Relaxed point defects in InSe (R3m)

Each is one defect in a periodic cell, named by the atoms that it adds and removes. Nearby atoms may have rearranged, and its site needn't be the most stable one. Unless it was free, the lattice is the bulk crystal's, which may come from another functional.

One interstitial Li atom (In24LiSe24, charge -1), loosely relaxed in r2SCAN+rVV10:
49
Lattice="-8.0374 2.3202 -8.4164 -2.0094 -8.1207 -8.4164 -10.0468 1.1601 8.4164" pbc="T T T"
In -9.954 -5.943 -14.095
Se -11.97 -4.764 -12.794
Se -8.061 -4.649 -12.75
Se -8.429 0.251 -10.131
Se -4.052 -6.996 -9.759
Se -10.007 -3.46 -9.684
Se -14.117 -3.552 -9.613
Se -5.995 -3.451 -9.581
In -10.051 -1.071 -8.516
In -12.011 -4.6 -8.409
In -8.007 -4.609 -8.353
In -14.149 -1.206 -8.382
In -4.12 -4.871 -8.307
In -16.114 -4.677 -8.279
In -6.705 -0.931 -8.32
In -9.878 -1.137 -5.711
In -7.98 -4.658 -5.56
In -12.006 -4.61 -5.634
In -5.522 -1.451 -5.622
In -18.061 -1.166 -5.575
In -14.028 -1.149 -5.606
In -12.002 2.294 -5.647
In -4.076 -4.68 -5.522
In -16.028 -4.642 -5.491
Se -7.788 -0.141 -4.468
Se -7.994 -7.028 -4.353
Se -2.022 -3.491 -4.367
Se -10.009 -3.431 -4.383
Se -11.953 -0.03 -4.408
Se -13.981 -3.438 -4.313
Se -16.041 -0.009 -4.308
Se -6.047 -3.686 -4.094
Se -3.888 0.129 -4.059
Se -4.164 -2.35 -1.267
Se -9.959 1.202 -1.303
Se -10.03 -5.775 -1.21
Se -8.107 -2.335 -1.247
Se -6.042 1.19 -1.236
Se -14.173 1.11 -1.066
Se -12.183 -2.232 -1.019
In -0.031 -0.052 -0.066
In -8.013 -0.018 0.024
In -4.035 -0.025 -0.019
In -10.097 -3.46 0.072
In -11.917 0.231 0.106
Li -14.337 -1.034 0.358
In -8.006 -0.023 2.802
In -12.108 0.075 2.908
Se -9.961 1.205 4.056

One interstitial Li atom (In24LiSe24, atomic moments summing to 0.5 μB), relaxed in r2SCAN+rVV10:
49
Lattice="-8.0374 2.3202 -8.4164 -2.0094 -8.1207 -8.4164 -10.0468 1.1601 8.4164" pbc="T T T"
In -9.999 -5.863 -14.055
Se -12.009 -4.704 -12.761
Se -8.046 -4.648 -12.741
Se -8.287 0.149 -9.957
Se -4.053 -7.033 -9.774
Se -14.1 -3.526 -9.652
Se -10.015 -3.464 -9.685
Se -5.986 -3.439 -9.546
In -10.084 -1.117 -8.46
In -12.026 -4.602 -8.409
In -8.031 -4.631 -8.361
In -14.135 -1.197 -8.389
In -6.493 -0.974 -8.378
In -4.066 -4.899 -8.333
In -16.099 -4.657 -8.331
In -9.962 -1.153 -5.661
In -8.025 -4.669 -5.573
In -12.029 -4.621 -5.62
In -5.8 -1.304 -5.597
In -18.057 -1.166 -5.577
In -14.04 -1.16 -5.604
In -12.017 2.302 -5.624
In -4.048 -4.658 -5.54
In -16.044 -4.626 -5.546
Se -10.032 -3.454 -4.352
Se -7.911 -0.07 -4.406
Se -11.996 -0.021 -4.371
Se -8.005 -7.01 -4.336
Se -14.017 -3.46 -4.313
Se -2.008 -3.486 -4.344
Se -16.044 -0.009 -4.309
Se -6.053 -3.589 -4.208
Se -3.952 0.065 -4.205
Se -4.124 -2.352 -1.27
Se -8.088 -2.325 -1.254
Se -9.944 1.209 -1.319
Se -6.016 1.183 -1.251
Se -10.042 -5.786 -1.234
Se -12.151 -2.262 -1.073
Se -14.122 1.093 -1.081
In -7.995 -0.008 0.021
In -4.034 -0.038 0.001
In -0.025 -0.01 -0.027
In -10.071 -3.471 0.06
In -11.847 0.173 0.087
Li -14.235 -1.059 0.385
In -8.008 -0.022 2.809
In -12.056 0.042 2.888
Se -9.982 1.189 4.079

One interstitial Li atom (In64LiSe64, charge +1), relaxed in r2SCAN+rVV10:
129
Lattice="-16.0748 0 0 -8.0374 -13.9212 0 -8.0374 -4.6404 16.8327" pbc="T T T"
In -20.096 -13.92 0.009
In -16.077 -13.92 0.01
In -22.099 -10.452 0.008
In -14.075 -10.451 0.01
In -18.087 -10.448 0.009
In -10.049 -10.397 0.022
In -20.09 -6.972 0.009
In -16.084 -6.971 0.01
In -12.057 -6.966 -0.001
In -8.042 -6.966 -0.001
In -14.025 -3.513 0.023
In -10.05 -3.489 -0.001
In -6.073 -3.512 0.023
In -24.076 -13.905 0.108
In -12.096 -13.906 0.107
In -18.086 -3.532 0.108
In -20.092 -13.92 2.8
In -16.078 -13.919 2.8
In -22.099 -10.444 2.799
In -18.085 -10.445 2.799
In -14.071 -10.444 2.801
In -10.048 -10.45 2.812
In -20.09 -6.968 2.8
In -16.078 -6.969 2.801
In -12.059 -6.965 2.79
In -8.035 -6.964 2.79
In -14.07 -3.482 2.814
In -10.047 -3.48 2.79
In -6.025 -3.481 2.814
In -24.101 -13.918 2.885
In -12.069 -13.916 2.883
In -18.085 -3.499 2.885
Se -18.084 -12.762 4.072
Se -22.076 -12.748 4.101
Se -14.091 -12.748 4.102
Se -10.046 -12.746 4.116
Se -20.092 -9.284 4.07
Se -16.076 -9.284 4.071
Se -12.057 -9.28 4.064
Se -8.036 -9.281 4.062
Se -18.083 -5.833 4.103
Se -14.064 -5.806 4.065
Se -10.046 -5.802 4.057
Se -6.028 -5.805 4.064
Se -16.06 -2.331 4.116
Se -12.052 -2.321 4.064
Se -8.04 -2.32 4.064
Se -4.032 -2.329 4.115
Se -26.124 -15.083 7.142
Se -22.108 -15.077 7.141
Se -18.086 -15.078 7.125
Se -14.065 -15.077 7.142
Se -24.11 -11.609 7.141
Se -20.094 -11.603 7.146
Se -16.077 -11.603 7.146
Se -12.061 -11.609 7.141
Se -10.047 -8.183 7.071
Se -22.099 -8.125 7.125
Se -18.086 -8.123 7.146
Se -14.073 -8.125 7.124
Se -20.089 -4.643 7.143
Se -16.083 -4.643 7.142
Se -12.109 -4.61 7.069
Se -7.989 -4.612 7.07
In -10.051 -5.803 8.175
In -22.102 -12.762 8.419
In -18.087 -12.764 8.413
In -14.07 -12.762 8.42
In -10.049 -12.763 8.412
In -20.095 -9.284 8.414
In -16.078 -9.284 8.413
In -12.065 -9.284 8.391
In -8.032 -9.285 8.394
In -18.086 -5.807 8.421
In -14.07 -5.809 8.392
In -6.029 -5.808 8.393
In -16.077 -2.323 8.412
In -12.056 -2.317 8.394
In -8.043 -2.319 8.394
In -4.022 -2.323 8.412
In -10.045 -5.797 10.931
In -28.129 -16.239 11.2
In -24.115 -16.239 11.2
In -20.084 -16.208 11.186
In -16.087 -16.207 11.186
In -26.122 -12.763 11.2
In -22.103 -12.761 11.21
In -18.083 -12.752 11.205
In -14.065 -12.761 11.211
In -24.077 -9.288 11.185
In -20.086 -9.283 11.205
In -16.082 -9.284 11.205
In -12.094 -9.288 11.183
In -22.079 -5.828 11.185
In -18.084 -5.798 11.211
In -14.09 -5.826 11.184
Se -10.047 -8.05 12.369
Se -11.997 -4.675 12.373
Se -8.092 -4.672 12.374
Se -26.121 -15.079 12.479
Se -22.097 -15.089 12.477
Se -18.085 -15.078 12.487
Se -14.071 -15.09 12.477
Se -24.117 -11.589 12.477
Se -20.092 -11.599 12.482
Se -16.074 -11.599 12.483
Se -12.05 -11.588 12.477
Se -22.101 -8.121 12.487
Se -18.083 -8.119 12.482
Se -14.067 -8.119 12.487
Se -20.105 -4.638 12.477
Se -16.062 -4.638 12.478
Li -10.045 -5.816 14.059
Se -30.159 -17.417 15.57
Se -26.123 -17.407 15.562
Se -22.087 -17.416 15.571
Se -28.132 -13.927 15.561
Se -24.114 -13.927 15.563
Se -20.099 -13.933 15.561
Se -16.072 -13.932 15.561
Se -26.123 -10.427 15.571
Se -22.112 -10.446 15.561
Se -18.086 -10.446 15.555
Se -14.06 -10.446 15.562
Se -20.099 -6.96 15.561
Se -16.073 -6.96 15.562
Se -18.085 -17.439 15.654
Se -24.142 -6.948 15.654
Se -12.029 -6.95 15.653
